Relaxed crystal structures

Sr2Si (Pnma), relaxed in r2SCAN:
{"group": "Pnma", "cell": {"a": 8.132, "b": 5.142, "c": 9.58}, "sites": [["Sr", "4c", 0.0187, 0.25, 0.1739], ["Sr", "4c", 0.1506, 0.25, 0.5785], ["Si", "4c", 0.2532, 0.25, 0.8985]]}

NaSi (C2/c), relaxed in r2SCAN:
{"group": "C2/c", "cell": {"a": 12.096, "b": 6.43, "c": 11.062, "beta": 118.26}, "sites": [["Na", "8f", 0.1348, 0.0907, 0.4563], ["Na", "8f", 0.1455, 0.3358, 0.1439], ["Si", "8f", 0.0644, 0.1973, 0.6912], ["Si", "8f", 0.0951, 0.4557, 0.8583]]}
